Relaxed structures: I41/amd Zr9S2(110) on Fm-3m Al(110)

1 cell of Zr9S2(110) on 12 of Al(110), with [1-11] along [2-2-1]; the film is strained by +1.6% and −0.4% in the plane and −0.4% along its normal. The learned potential PET-MAD placed the film on the substrate, for up to three pairs of terminations. DFT then relaxed up to 6 Å on each side of the interface, with the rest of the substrate held and the rest of the film rigid, and the same atoms of each slab alone.

The interface (108 Al, 16 S and 72 Zr atoms), relaxed in r2SCAN+rVV10:
196
Lattice="11.2508 3.9777 0 0 11.9332 0 0 0 40.32" pbc="T T F"
Al 0 0.001 7.454
Al 0 3.978 7.454
Al 2.812 3.978 7.454
Al 5.625 3.978 7.454
Al 8.438 3.978 7.454
Al 0 7.956 7.454
Al 2.812 7.956 7.454
Al 5.625 7.956 7.454
Al 8.438 7.956 7.454
Al 2.812 11.934 7.454
Al 5.625 11.934 7.454
Al 8.438 11.934 7.454
Al 1.405 1.988 8.773
Al 4.218 1.988 8.773
Al 1.405 5.965 8.773
Al 4.218 5.965 8.773
Al 7.031 5.965 8.773
Al 9.844 5.965 8.773
Al 1.405 9.943 8.773
Al 4.218 9.943 8.773
Al 7.031 9.943 8.773
Al 9.844 9.943 8.773
Al 7.031 13.921 8.773
Al 9.844 13.921 8.773
Al 0.001 3.976 10.246
Al 2.814 3.976 10.246
Al 5.627 3.976 10.246
Al 8.439 3.976 10.246
Al 0.001 7.954 10.246
Al 2.814 7.954 10.246
Al 5.627 7.954 10.246
Al 8.439 7.954 10.246
Al 0.001 11.932 10.246
Al 2.814 11.932 10.246
Al 5.627 11.932 10.246
Al 8.439 11.932 10.246
Al 1.407 1.987 11.616
Al 4.22 1.987 11.616
Al 1.407 5.965 11.616
Al 4.22 5.965 11.616
Al 7.033 5.965 11.616
Al 9.845 5.965 11.616
Al 1.407 9.943 11.616
Al 4.22 9.943 11.616
Al 7.033 9.943 11.616
Al 9.845 9.943 11.616
Al 7.033 13.92 11.616
Al 9.845 13.92 11.616
Al 0 0 13.056
Al 0 3.978 13.056
Al 2.813 3.978 13.056
Al 5.625 3.978 13.056
Al 8.438 3.978 13.056
Al 0 7.956 13.056
Al 2.813 7.956 13.056
Al 5.625 7.956 13.056
Al 8.438 7.955 13.056
Al 2.813 11.933 13.056
Al 5.625 11.933 13.056
Al 8.438 11.933 13.056
Al 9.821 5.935 14.413
Al 9.87 13.955 14.413
Al 1.464 2.02 14.453
Al 1.38 5.949 14.454
Al 4.257 6.01 14.453
Al 4.185 9.903 14.453
Al 9.845 9.945 14.511
Al 7.061 9.964 14.454
Al 6.977 13.892 14.453
Al 4.219 1.988 14.581
Al 7.018 5.99 14.551
Al 1.42 9.921 14.551
Al 0.09 0.088 15.824
Al 8.354 3.894 15.826
Al 11.231 7.879 15.782
Al 8.463 12.014 15.782
Al 5.625 3.998 15.855
Al 2.902 4.139 15.928
Al 2.751 7.799 15.902
Al 8.471 7.966 15.908
Al 5.694 8.117 15.902
Al 5.542 11.777 15.93
Al 2.816 11.908 15.855
Al 11.221 11.919 15.912
Al 9.705 5.862 17.136
Al 9.996 14.032 17.135
Al 1.88 2.038 17.261
Al 1.108 5.913 17.276
Al 4.69 6.039 17.266
Al 3.77 9.873 17.267
Al 7.349 10.001 17.275
Al 6.584 13.875 17.262
Al 7.294 6.332 18.178
Al 1.165 9.586 18.163
Al 9.856 9.948 18.197
Al 0.033 3.607 18.356
Al 8.427 12.304 18.358
Al 0.084 0.249 18.543
Al 8.377 3.737 18.546
Al 2.859 7.255 18.636
Al 5.601 8.662 18.64
Al 5.761 4.107 18.8
Al 2.7 11.808 18.8
Al 4.231 1.991 18.865
Al 2.901 4.569 18.873
Al 5.559 11.349 18.871
Al 0.373 7.475 19.669
Al 8.091 8.447 19.671
Zr 9.664 5.9 20.062
Zr 10.05 13.996 20.059
Zr 1.689 2.27 20.194
Zr 6.774 13.647 20.194
Zr 5.196 6.559 20.25
Zr 3.258 9.355 20.251
Zr 10.847 8.787 20.811
Zr 8.873 11.109 20.817
Zr 4.242 3.697 21.3
Zr 7.387 4.411 21.264
Zr 1.074 11.509 21.265
Zr 4.221 12.221 21.3
Zr 2.443 6.271 21.644
Zr 6.019 9.65 21.643
S 9.856 3.983 22.078
S 1.669 3.85 22.31
S 6.795 12.069 22.31
Zr 8.281 7.74 22.367
Zr 0.188 8.186 22.366
S 4.232 7.96 22.477
Zr 10.864 6.267 22.849
Zr 8.851 13.631 22.848
Zr 2.572 1.424 23.351
Zr 5.892 2.562 23.35
Zr 5.437 5.766 23.483
Zr 3.024 10.154 23.484
Zr 0.061 5.41 23.819
Zr 8.4 10.513 23.823
Zr 8.419 4.596 24.276
Zr 0.044 11.327 24.277
Zr 3.024 4.221 24.559
Zr 5.436 11.698 24.557
Zr 2.573 7.367 24.689
Zr 5.888 8.553 24.689
Zr 8.834 7.678 25.285
Zr 10.879 12.221 25.285
S 4.235 1.997 25.452
Zr 0.101 2.131 25.766
S 6.785 6.144 25.754
S 1.677 9.78 25.757
Zr 8.358 13.79 25.764
S 9.859 9.948 26.035
Zr 6.017 3.702 26.234
Zr 2.454 12.219 26.232
Zr 4.223 6.185 26.782
Zr 4.237 9.735 26.785
Zr 1.084 5.582 26.942
Zr 7.376 10.331 26.944
Zr 8.773 5.121 27.269
Zr 10.941 14.779 27.27
Zr 3.147 3.127 27.681
Zr 5.324 12.789 27.675
Zr 6.702 7.553 27.994
Zr 1.754 8.36 27.991
Zr 9.834 8.177 28.143
Zr 9.876 11.716 28.141
Zr 0.363 1.751 28.718
Zr 8.104 14.171 28.72
S 4.231 7.964 28.888
S 1.171 4.178 29.175
S 7.296 11.745 29.172
Zr 5.739 4.016 29.256
Zr 2.725 11.912 29.26
S 9.858 3.983 29.484
Zr 3.228 5.689 29.701
Zr 5.236 10.237 29.702
Zr 0.313 6.586 30.245
Zr 8.15 9.333 30.243
Zr 8.605 6.163 30.333
Zr 11.101 13.731 30.334
Zr 2.676 2.615 30.801
Zr 5.764 13.296 30.788
Zr 5.65 7.244 31.104
Zr 2.807 8.686 31.103
Zr 10.959 7.785 31.294
Zr 8.744 12.108 31.296
Zr 0.229 0.67 31.483
Zr 8.233 3.313 31.481
Zr 5.109 4.266 32.099
Zr 3.338 11.663 32.116
S 9.856 9.949 32.338
Zr 2.79 6.185 32.492
Zr 5.673 9.749 32.492
S 7.235 5.617 32.667
S 1.214 10.301 32.668
S 4.237 1.995 32.854
Zr 0.298 7.936 32.905
Zr 8.163 7.979 32.901

The strained slab of I41/amd Zr9S2(110) alone (16 S and 72 Zr atoms), relaxed in r2SCAN+rVV10:
88
Lattice="11.2508 3.9777 0 0 11.9332 0 0 0 25.92" pbc="T T F"
Zr 9.867 5.71 6.531
Zr 9.851 14.198 6.532
Zr 1.663 2.177 6.719
Zr 6.805 13.754 6.718
Zr 3.035 9 7.05
Zr 5.431 6.934 7.05
Zr 11.001 8.631 7.208
Zr 8.718 11.276 7.21
Zr 4.228 3.692 7.764
Zr 7.432 4.471 7.819
Zr 1.035 11.46 7.82
Zr 4.239 12.239 7.764
Zr 2.554 6.178 8.202
Zr 5.912 9.753 8.206
Zr 8.238 7.752 8.479
Zr 0.231 8.182 8.479
S 9.859 3.988 8.599
S 1.7 3.764 8.769
S 6.768 12.167 8.768
S 4.231 7.966 9.114
Zr 10.829 6.295 9.283
Zr 8.89 13.614 9.283
Zr 2.589 1.425 9.785
Zr 5.88 2.573 9.784
Zr 5.404 5.717 9.956
Zr 3.061 10.215 9.957
Zr 0.051 5.423 10.167
Zr 8.414 10.51 10.169
Zr 8.414 4.57 10.755
Zr 0.053 11.362 10.756
Zr 2.981 4.214 11.021
Zr 5.484 11.716 11.02
Zr 2.569 7.373 11.139
Zr 5.894 8.557 11.14
Zr 8.823 7.696 11.645
Zr 10.893 12.214 11.646
S 4.237 2.002 11.895
Zr 0.102 2.136 12.209
S 6.787 6.149 12.197
S 1.678 9.785 12.199
Zr 8.36 13.795 12.206
S 9.86 9.953 12.478
Zr 6.019 3.708 12.676
Zr 2.455 12.225 12.675
Zr 4.224 6.19 13.224
Zr 4.239 9.74 13.227
Zr 1.085 5.588 13.385
Zr 7.377 10.336 13.386
Zr 8.775 5.126 13.712
Zr 10.943 14.784 13.713
Zr 3.148 3.132 14.124
Zr 5.326 12.794 14.118
Zr 6.703 7.558 14.436
Zr 1.756 8.366 14.434
Zr 9.836 8.182 14.585
Zr 9.878 11.721 14.583
Zr 0.364 1.756 15.161
Zr 8.106 14.176 15.162
S 4.233 7.969 15.33
S 1.173 4.183 15.617
S 7.298 11.75 15.614
Zr 5.74 4.021 15.698
Zr 2.727 11.918 15.702
S 9.86 3.988 15.927
Zr 3.23 5.694 16.143
Zr 5.237 10.242 16.145
Zr 0.315 6.591 16.688
Zr 8.152 9.339 16.686
Zr 8.607 6.168 16.776
Zr 11.103 13.736 16.776
Zr 2.678 2.62 17.243
Zr 5.765 13.302 17.23
Zr 5.652 7.249 17.546
Zr 2.809 8.691 17.545
Zr 10.961 7.791 17.737
Zr 8.745 12.114 17.739
Zr 0.231 0.675 17.925
Zr 8.234 3.319 17.923
Zr 5.111 4.271 18.541
Zr 3.34 11.668 18.558
S 9.858 9.954 18.78
Zr 2.792 6.191 18.934
Zr 5.675 9.754 18.935
S 7.236 5.622 19.11
S 1.216 10.307 19.11
S 4.238 2 19.296
Zr 0.3 7.942 19.348
Zr 8.165 7.984 19.344

The interface (108 Al, 16 S and 72 Zr atoms), relaxed in r2SCAN+rVV10:
196
Lattice="11.2508 3.9777 0 0 11.9332 0 0 0 40.32" pbc="T T F"
Al 0 0.001 7.269
Al 0 3.978 7.269
Al 2.812 3.978 7.269
Al 5.625 3.978 7.269
Al 8.438 3.978 7.269
Al 0 7.956 7.269
Al 2.812 7.956 7.269
Al 5.625 7.956 7.269
Al 8.438 7.956 7.269
Al 2.812 11.934 7.269
Al 5.625 11.934 7.269
Al 8.438 11.934 7.269
Al 1.405 1.988 8.588
Al 4.218 1.988 8.588
Al 1.405 5.965 8.588
Al 4.218 5.965 8.588
Al 7.031 5.965 8.588
Al 9.844 5.965 8.588
Al 1.405 9.943 8.588
Al 4.218 9.943 8.588
Al 7.031 9.943 8.588
Al 9.844 9.943 8.588
Al 7.031 13.921 8.588
Al 9.844 13.921 8.588
Al 0.001 3.976 10.06
Al 2.814 3.976 10.06
Al 5.627 3.976 10.06
Al 8.439 3.976 10.06
Al 0.001 7.954 10.06
Al 2.814 7.954 10.06
Al 5.627 7.954 10.06
Al 8.439 7.954 10.06
Al 0.001 11.932 10.06
Al 2.814 11.932 10.06
Al 5.627 11.932 10.06
Al 8.439 11.932 10.06
Al 1.407 1.987 11.43
Al 4.22 1.987 11.43
Al 1.407 5.965 11.43
Al 4.22 5.965 11.43
Al 7.033 5.965 11.43
Al 9.845 5.965 11.43
Al 1.407 9.943 11.43
Al 4.22 9.943 11.43
Al 7.033 9.943 11.43
Al 9.845 9.943 11.43
Al 7.033 13.92 11.43
Al 9.845 13.92 11.43
Al 0 0 12.871
Al 0 3.978 12.871
Al 2.813 3.978 12.871
Al 5.625 3.978 12.871
Al 8.438 3.978 12.871
Al 0 7.956 12.871
Al 2.813 7.956 12.871
Al 5.625 7.956 12.871
Al 8.438 7.955 12.871
Al 2.813 11.933 12.871
Al 5.625 11.933 12.871
Al 8.438 11.933 12.871
Al 9.821 9.912 14.189
Al 1.411 2.002 14.329
Al 4.2 1.997 14.316
Al 1.432 5.926 14.294
Al 7.029 5.948 14.306
Al 4.23 5.96 14.277
Al 9.861 5.962 14.305
Al 7.006 9.928 14.31
Al 1.406 10.002 14.318
Al 4.201 9.977 14.313
Al 7.043 13.93 14.276
Al 9.853 13.954 14.257
Al 0.01 7.918 15.472
Al 2.751 7.969 15.602
Al 8.398 11.935 15.635
Al 5.689 3.926 15.679
Al 0.036 3.989 15.68
Al 2.796 3.981 15.739
Al 8.476 4.019 15.734
Al 8.378 7.87 15.688
Al 5.615 12.011 15.742
Al 0.055 0.055 15.755
Al 5.605 7.979 15.791
Al 2.767 11.997 15.776
Al 9.652 9.815 16.857
Al 9.974 13.9 16.941
Al 4.331 5.839 17.009
Al 4.21 10.155 17.124
Al 9.928 6.016 17.192
Al 6.944 9.982 17.203
Al 7.111 13.918 17.162
Al 4.215 2.025 17.286
Al 7.102 6.011 17.334
Al 1.394 2.133 17.366
Al 11.05 11.536 17.957
Al 3.389 7.92 18.088
Al 1.428 9.653 18.069
Al 0.282 4.604 18.333
Al 5.733 3.962 18.446
Al 8.389 11.859 18.404
Al 8.616 3.955 18.537
Al 2.88 4.164 18.516
Al 8.617 8.046 18.534
Al 2.799 12.025 18.555
Al 0.076 0.124 18.724
Al 5.927 8.043 18.774
Al 5.573 12.009 18.8
Zr 10.164 13.527 19.7
Al 10.565 6.571 19.933
Zr 1.522 7.078 19.894
Zr 4.335 6.081 19.995
Zr 4.029 9.821 20.099
Zr 7.183 13.994 20.093
Zr 7.262 10.087 20.29
Zr 7.425 5.959 20.45
Zr 10.084 9.949 20.38
Zr 4.079 2.38 20.463
Zr 1.424 10.526 20.851
S 5.755 4.149 21.081
Zr 1.511 4.284 21.098
Zr 9.791 4.093 21.249
S 0.072 8.261 21.636
S 3.311 12.249 21.723
S 7.95 7.929 21.931
Zr 5.505 8.33 22.22
Zr 5.801 11.85 22.154
Zr 8.784 12.437 22.402
Zr 2.557 7.876 22.54
Zr 1.097 1.155 22.644
Zr 10.242 7.304 22.714
Zr 4.521 5.289 23.015
Zr 6.784 2.99 23.052
Zr 0.081 6.338 23.446
Zr 8.166 9.794 23.557
Zr 0.013 9.996 23.568
Zr 3.201 10.56 23.602
Zr 1.812 3.891 24.134
Zr 4.031 1.979 24.162
Zr 9.522 4.453 24.182
Zr 7.283 6.383 24.187
S 5.675 10.121 24.326
S 2.608 6.318 24.628
S 8.724 13.92 24.611
S 0.047 2.188 24.932
Zr 4.697 7.82 25.123
Zr 6.62 12.433 25.099
Zr 1.694 8.753 25.599
Zr 9.663 11.536 25.596
Zr 10.078 8.372 25.773
Zr 1.274 11.921 25.769
Zr 7.139 3.589 26.101
Zr 4.209 4.769 26.105
Zr 7.141 9.564 26.518
Zr 4.207 10.733 26.513
Zr 1.268 5.953 26.844
Zr 10.079 14.338 26.842
Zr 1.692 2.789 27.018
Zr 9.665 5.571 27.023
Zr 4.641 1.908 27.534
Zr 6.718 6.454 27.532
S 0.052 8.161 27.785
S 8.736 8.007 27.988
S 2.617 12.294 27.986
Zr 4.161 8.022 28.114
Zr 7.19 12.279 28.119
S 5.679 4.184 28.318
Zr 1.87 9.846 28.578
Zr 9.486 10.449 28.58
Zr 0.057 0.396 29.033
Zr 0.045 3.99 29.028
Zr 8.163 3.721 29.187
Zr 3.189 4.641 29.189
Zr 6.739 8.954 29.549
Zr 4.613 11.338 29.547
Zr 1.069 6.939 29.989
Zr 10.285 13.352 29.988
Zr 2.542 1.856 30.186
Zr 8.806 6.506 30.185
Zr 5.664 2.413 30.456
Zr 5.683 5.953 30.456
S 0.05 2.198 31.025
Zr 3.756 8.604 31.028
Zr 7.598 11.685 31.028
S 3.127 6.074 31.506
Zr 9.749 9.531 31.463
Zr 1.599 10.759 31.471
S 8.227 14.219 31.502
S 5.675 10.147 31.725
Zr 10.168 4.008 31.885
Zr 1.186 4.36 31.891
Zr 3.908 3.601 32.338
Zr 7.442 4.757 32.342
Zr 7.226 8.056 32.327
Zr 4.118 12.233 32.323
Zr 1.505 1.56 33.108
Zr 9.846 6.805 33.108

The strained slab of I41/amd Zr9S2(110) alone (16 S and 72 Zr atoms), relaxed in r2SCAN+rVV10:
88
Lattice="11.2508 3.9777 0 0 11.9332 0 0 0 26.88" pbc="T T F"
Zr 1.529 7.602 6.634
Zr 9.866 12.73 6.633
Zr 3.92 9.64 7.411
Zr 7.476 10.694 7.411
Zr 4.156 6.399 7.455
Zr 7.243 13.936 7.455
Zr 10.232 9.97 7.817
Zr 1.166 10.367 7.818
S 5.7 4.202 7.973
Zr 9.777 3.65 8.189
Zr 1.623 4.758 8.188
S 8.252 8.287 8.302
S 3.145 12.049 8.301
Zr 3.814 2.642 8.706
Zr 7.585 5.761 8.707
S 0.073 8.18 8.762
Zr 5.707 8.412 9.34
Zr 5.69 11.924 9.339
Zr 2.569 7.876 9.586
Zr 8.828 12.459 9.586
Zr 1.055 0.985 9.729
Zr 10.343 7.418 9.729
Zr 6.738 3.033 10.19
Zr 4.661 5.368 10.192
Zr 8.2 9.721 10.586
Zr 3.197 10.614 10.585
Zr 0.078 6.374 10.726
Zr 0.07 9.985 10.727
Zr 1.887 3.889 11.129
Zr 9.511 4.516 11.13
S 5.699 10.169 11.443
Zr 4.176 2.066 11.662
S 2.648 6.34 11.74
Zr 7.223 6.34 11.662
S 8.75 13.996 11.738
S 0.073 2.214 11.965
Zr 4.683 7.902 12.253
Zr 6.717 12.435 12.254
Zr 1.716 8.775 12.729
Zr 9.686 11.558 12.726
Zr 10.1 8.395 12.902
Zr 1.296 11.944 12.898
Zr 7.162 3.612 13.231
Zr 4.231 4.792 13.235
Zr 7.164 9.587 13.647
Zr 4.229 10.756 13.642
Zr 1.29 5.976 13.973
Zr 10.101 14.361 13.972
Zr 1.715 2.811 14.148
Zr 9.687 5.593 14.153
Zr 4.664 1.93 14.663
Zr 6.74 6.477 14.661
S 0.074 8.184 14.915
S 8.759 8.03 15.117
S 2.639 12.316 15.115
Zr 4.183 8.045 15.243
Zr 7.213 12.301 15.248
S 5.702 4.206 15.448
Zr 1.893 9.868 15.708
Zr 9.509 10.471 15.71
Zr 0.079 0.418 16.163
Zr 0.068 4.012 16.158
Zr 8.186 3.743 16.317
Zr 3.212 4.663 16.318
Zr 6.761 8.977 16.679
Zr 4.635 11.36 16.677
Zr 1.092 6.961 17.119
Zr 10.307 13.374 17.118
Zr 2.565 1.879 17.316
Zr 8.828 6.529 17.315
Zr 5.686 2.435 17.585
Zr 5.705 5.975 17.586
S 0.072 2.221 18.155
Zr 3.778 8.626 18.158
Zr 7.62 11.708 18.157
S 3.149 6.096 18.635
Zr 9.771 9.553 18.593
Zr 1.621 10.782 18.601
S 8.25 14.241 18.631
S 5.698 10.169 18.854
Zr 10.19 4.03 19.015
Zr 1.208 4.383 19.02
Zr 3.931 3.624 19.468
Zr 7.464 4.78 19.471
Zr 7.248 8.078 19.457
Zr 4.141 12.256 19.453
Zr 1.527 1.583 20.238
Zr 9.868 6.828 20.238

The interface (108 Al, 16 S and 72 Zr atoms), relaxed in r2SCAN+rVV10:
196
Lattice="11.2508 3.9777 0 0 11.9332 0 0 0 40.32" pbc="T T F"
Al 0 0.001 7.428
Al 0 3.978 7.428
Al 2.812 3.978 7.428
Al 5.625 3.978 7.428
Al 8.438 3.978 7.428
Al 0 7.956 7.428
Al 2.812 7.956 7.428
Al 5.625 7.956 7.428
Al 8.438 7.956 7.428
Al 2.812 11.934 7.428
Al 5.625 11.934 7.428
Al 8.438 11.934 7.428
Al 1.405 1.988 8.747
Al 4.218 1.988 8.747
Al 1.405 5.965 8.747
Al 4.218 5.965 8.747
Al 7.031 5.965 8.747
Al 9.844 5.965 8.747
Al 1.405 9.943 8.747
Al 4.218 9.943 8.747
Al 7.031 9.943 8.747
Al 9.844 9.943 8.747
Al 7.031 13.921 8.747
Al 9.844 13.921 8.747
Al 0.001 3.976 10.22
Al 2.814 3.976 10.22
Al 5.627 3.976 10.22
Al 8.439 3.976 10.22
Al 0.001 7.954 10.22
Al 2.814 7.954 10.22
Al 5.627 7.954 10.22
Al 8.439 7.954 10.22
Al 0.001 11.932 10.22
Al 2.814 11.932 10.22
Al 5.627 11.932 10.22
Al 8.439 11.932 10.22
Al 1.407 1.987 11.589
Al 4.22 1.987 11.589
Al 1.407 5.965 11.589
Al 4.22 5.965 11.589
Al 7.033 5.965 11.589
Al 9.845 5.965 11.589
Al 1.407 9.943 11.589
Al 4.22 9.943 11.589
Al 7.033 9.943 11.589
Al 9.845 9.943 11.589
Al 7.033 13.92 11.589
Al 9.845 13.92 11.589
Al 0 0 13.03
Al 0 3.978 13.03
Al 2.813 3.978 13.03
Al 5.625 3.978 13.03
Al 8.438 3.978 13.03
Al 0 7.956 13.03
Al 2.813 7.956 13.03
Al 5.625 7.956 13.03
Al 8.438 7.955 13.03
Al 2.813 11.933 13.03
Al 5.625 11.933 13.03
Al 8.438 11.933 13.03
Al 1.407 2.006 14.401
Al 1.424 5.919 14.373
Al 7.04 9.929 14.427
Al 4.201 9.977 14.422
Al 6.993 13.944 14.415
Al 9.908 13.952 14.388
Al 4.218 1.983 14.485
Al 4.228 5.982 14.484
Al 7.009 5.966 14.524
Al 9.798 5.971 14.454
Al 9.823 9.889 14.511
Al 1.412 9.963 14.535
Al 8.482 12.053 15.687
Al 0.039 0.118 15.789
Al 8.412 3.841 15.849
Al 2.843 3.905 15.848
Al 0.018 7.832 15.768
Al 2.841 7.982 15.783
Al 5.606 11.924 15.84
Al 11.219 7.887 15.92
Al 5.636 8.022 15.896
Al 2.782 12.037 15.914
Al 5.591 4.034 15.962
Al 8.456 7.888 15.986
Al 1.62 5.926 17.045
Al 7.386 10.067 17.126
Al 10.521 13.969 17.145
Al 4.024 10.041 17.242
Al 6.897 13.868 17.337
Al 1.273 1.986 17.356
Al 9.633 5.767 17.376
Al 4.217 2.181 17.465
Al 6.772 5.981 17.614
Al 10.164 9.721 17.649
Al 8.805 12.086 18.208
Al 3.778 4.763 18.349
Al 8.614 3.458 18.495
Al 3.13 7.668 18.5
Al 0.36 7.802 18.512
Al 5.855 8.59 18.543
Al 5.623 11.841 18.552
Al 1.556 10.093 18.745
Al 2.918 12.283 18.802
Al 10.797 7.325 19.086
Al 8.377 8.509 19.295
Al 5.855 3.569 19.599
Al 2.273 2.765 19.8
Zr 1.252 5.437 19.789
Al 10.405 13.737 19.835
Zr 5.357 6.476 20.133
Zr 4.007 9.948 20.139
Zr 8.447 5.769 20.179
Zr 7.515 13.11 20.424
Zr 9.777 10.88 20.509
S 8.813 3.508 21.137
S 2.884 6.75 21.124
Zr 4.317 13.264 21.233
S 10.88 5.74 21.267
Zr 1.352 11.774 21.255
S 5.904 11.286 21.429
Zr 1.317 8.737 21.539
Zr 3.763 4.409 21.721
Zr 6.842 8.978 21.756
Zr 9.853 8.072 21.869
Zr 6.687 3.337 22.391
Zr 9.699 13.676 22.528
Zr 1.443 2.85 22.745
Zr 0.998 6.006 22.871
Zr 4.334 7.311 23.014
Zr 3.954 10.477 22.956
Zr 7.193 6.346 23.294
Zr 9.739 4.824 23.389
Zr 9.34 10.774 23.513
S 2.608 12.601 23.516
Zr 6.797 12.352 23.616
S 5.144 4.819 23.934
S 0.187 8.382 23.941
S 8.322 8.501 24.15
Zr 4.458 2.291 24.321
Zr 0.777 10.941 24.319
Zr 2.634 4.818 24.931
Zr 2.637 8.398 24.982
Zr 10.784 8.171 25.059
Zr 5.866 8.985 25.079
Zr 7.239 3.794 25.395
Zr 9.328 13.358 25.399
Zr 1.621 1.81 25.812
Zr 3.701 11.366 25.807
Zr 5.142 6.171 26.136
Zr 0.174 7.002 26.138
Zr 8.265 6.836 26.318
Zr 8.3 10.325 26.312
Zr 10.08 4.352 26.826
Zr 6.486 12.812 26.828
S 2.662 6.596 27.026
Zr 4.167 2.743 27.34
S 10.853 6.778 27.331
Zr 1.155 10.437 27.338
S 5.722 10.383 27.328
S 8.284 14.548 27.609
Zr 1.643 4.346 27.806
Zr 3.676 8.844 27.808
Zr 6.603 7.976 28.372
Zr 9.966 9.178 28.37
Zr 7.064 4.83 28.48
Zr 9.499 12.324 28.483
Zr 1.212 1.26 28.817
Zr 4.104 11.919 28.81
Zr 4.131 6.013 29.317
Zr 1.175 7.174 29.294
Zr 9.454 6.339 29.586
Zr 7.111 10.811 29.584
Zr 6.628 13.948 29.702
Zr 9.951 15.137 29.698
Zr 3.659 2.917 30.23
Zr 1.666 10.266 30.228
S 8.286 8.579 30.378
S 5.78 4.364 30.74
S 10.795 12.79 30.734
Zr 1.144 4.483 31.038
Zr 4.209 8.72 31.038
S 2.659 12.559 30.958
Zr 6.622 6.782 31.232
Zr 9.948 10.375 31.235
Zr 0.212 1.075 31.726
Zr 8.318 4.322 31.747
Zr 5.106 12.094 31.724
Zr 8.262 12.834 31.74
Zr 3.886 5.295 32.284
Zr 1.448 7.851 32.256
Zr 9.403 7.531 32.453
Zr 7.166 9.625 32.456
Zr 5.756 2.792 32.797
Zr 10.818 14.35 32.794
Zr 2.846 2.367 32.949
Zr 2.482 10.806 32.94

The strained slab of I41/amd Zr9S2(110) alone (16 S and 72 Zr atoms), relaxed in r2SCAN+rVV10:
88
Lattice="11.2508 3.9777 0 0 11.9332 0 0 0 25.92" pbc="T T F"
Zr 1.003 4.581 6.575
Zr 4.295 8.603 6.575
S 8.273 14.549 6.65
S 0.061 2.255 6.861
S 5.235 10.929 6.861
Zr 6.972 6.833 6.96
Zr 9.575 10.33 6.962
S 2.647 6.593 7.125
Zr 9.128 4.906 7.297
Zr 7.418 12.259 7.293
Zr 0.991 11.932 7.994
Zr 4.305 13.186 7.995
Zr 3.764 4.411 8.216
Zr 1.529 8.774 8.216
Zr 9.742 7.87 8.375
Zr 6.805 9.293 8.375
Zr 6.761 3.23 8.694
Zr 9.78 13.932 8.698
Zr 1.439 2.842 9.137
Zr 3.855 10.342 9.135
Zr 0.947 5.981 9.231
Zr 4.347 7.204 9.234
Zr 7.281 6.318 9.767
Zr 9.265 10.845 9.767
S 2.648 12.559 10.004
Zr 9.808 4.692 10.235
Zr 6.742 12.473 10.235
S 5.22 4.802 10.304
S 0.074 8.384 10.306
S 8.274 8.581 10.579
Zr 4.422 2.357 10.773
Zr 0.873 10.83 10.772
Zr 2.632 4.84 11.318
Zr 2.662 8.347 11.319
Zr 10.749 8.182 11.494
Zr 5.798 8.979 11.493
Zr 7.228 3.798 11.797
Zr 9.317 13.362 11.801
Zr 1.61 1.814 12.213
Zr 3.69 11.37 12.209
Zr 5.132 6.175 12.538
Zr 0.163 7.006 12.54
Zr 8.254 6.84 12.719
Zr 8.289 10.329 12.714
Zr 10.069 4.356 13.228
Zr 6.475 12.816 13.229
S 2.651 6.6 13.428
Zr 4.156 2.747 13.742
S 10.842 6.782 13.732
Zr 1.145 10.441 13.739
S 5.712 10.386 13.73
S 8.273 14.552 14.011
Zr 1.632 4.35 14.208
Zr 3.665 8.848 14.209
Zr 6.592 7.98 14.774
Zr 9.955 9.182 14.772
Zr 7.053 4.834 14.882
Zr 9.488 12.328 14.884
Zr 1.201 1.264 15.218
Zr 4.093 11.923 15.212
Zr 4.12 6.017 15.718
Zr 1.165 7.178 15.696
Zr 9.443 6.343 15.988
Zr 7.101 10.815 15.985
Zr 6.617 13.952 16.103
Zr 9.94 15.14 16.1
Zr 3.648 2.921 16.632
Zr 1.655 10.27 16.63
S 8.275 8.582 16.779
S 5.769 4.368 17.142
S 10.785 12.794 17.136
Zr 1.133 4.487 17.44
Zr 4.199 8.724 17.439
S 2.649 12.562 17.36
Zr 6.611 6.786 17.634
Zr 9.937 10.379 17.636
Zr 0.202 1.079 18.128
Zr 8.307 4.326 18.149
Zr 5.096 12.098 18.126
Zr 8.251 12.838 18.141
Zr 3.875 5.299 18.686
Zr 1.438 7.855 18.657
Zr 9.392 7.535 18.855
Zr 7.155 9.629 18.857
Zr 5.745 2.795 19.199
Zr 10.807 14.354 19.195
Zr 2.471 10.81 19.342
Zr 2.836 2.37 19.35
